Relaxed point defects in Hf2MoPd (Fm-3m)

Each is one defect in a periodic cell, named by the atoms that it adds and removes. Nearby atoms may have rearranged, and its site needn't be the most stable one. Unless it was free, the lattice is the bulk crystal's, which may come from another functional.

One interstitial O atom (Hf32Mo16OPd16), relaxed in r2SCAN with the lattice free:
65
Lattice="-6.5778 6.5778 6.6431 -6.5778 -6.5779 6.6431 6.5778 -6.5779 6.6431" pbc="T T T"
Hf 1.622 -1.67 1.723
Hf -1.642 -1.638 1.664
Mo -0.005 -3.297 3.338
Pd 3.298 -3.297 3.336
Mo -3.28 0.006 3.316
Pd -0.005 0.006 3.336
Hf -4.913 -1.653 4.983
Hf -1.647 -1.653 4.983
Hf -4.913 1.665 4.983
Pd 3.298 -6.572 6.639
Pd -6.54 -3.312 6.631
Pd -0.02 -3.312 6.631
Mo 3.298 -3.309 6.622
Mo -6.543 0.006 6.622
Pd -3.28 0.006 6.639
Mo -0.017 0.006 6.622
Pd -6.54 3.324 6.631
Mo -6.554 -6.572 6.669
Mo -0.006 -6.572 6.669
Mo -3.28 -3.298 6.669
Pd -3.28 -6.572 7.031
Hf 1.66 -8.216 8.307
Hf -8.22 -4.928 8.307
Hf 1.66 -4.928 8.307
Hf 1.631 -1.661 8.257
Hf -4.924 -1.632 8.307
Hf -1.636 -1.632 8.307
Hf -4.924 1.644 8.307
Hf -1.604 -8.248 8.367
Hf -4.956 -4.896 8.367
Hf -1.604 -4.896 8.367
Pd -6.584 0.006 9.949
Mo 0.023 -9.875 9.981
Mo -3.28 -6.572 10.005
Pd 0.023 -6.572 9.979
Mo -6.583 -3.269 9.981
Pd -3.28 -3.269 9.979
Mo 0.023 -3.269 9.981
Mo -3.28 0.006 9.96
O -9.858 0.006 11.543
Hf -4.928 -8.22 11.632
Hf -1.632 -8.22 11.632
Hf -8.225 -4.913 11.626
Hf -4.928 -4.924 11.632
Hf -1.632 -4.924 11.632
Hf -11.463 -1.599 11.646
Hf -8.253 -1.599 11.646
Hf -4.939 -1.627 11.626
Hf -1.621 -1.627 11.626
Hf -11.463 1.611 11.646
Hf -8.253 1.611 11.646
Hf -4.939 1.639 11.626
Pd -3.28 -6.572 13.203
Mo -9.858 -3.269 13.312
Pd -6.598 -3.254 13.274
Mo -3.28 -3.257 13.265
Hf -1.613 -8.239 14.9
Hf -4.947 -4.905 14.9
Hf -1.613 -4.905 14.9
Hf -8.214 -4.934 14.95
Mo -3.28 -6.572 16.175
Pd -3.28 -9.845 16.592
Pd -6.553 -6.572 16.593
Pd -3.28 -3.299 16.593
Hf -8.199 -4.939 18.269
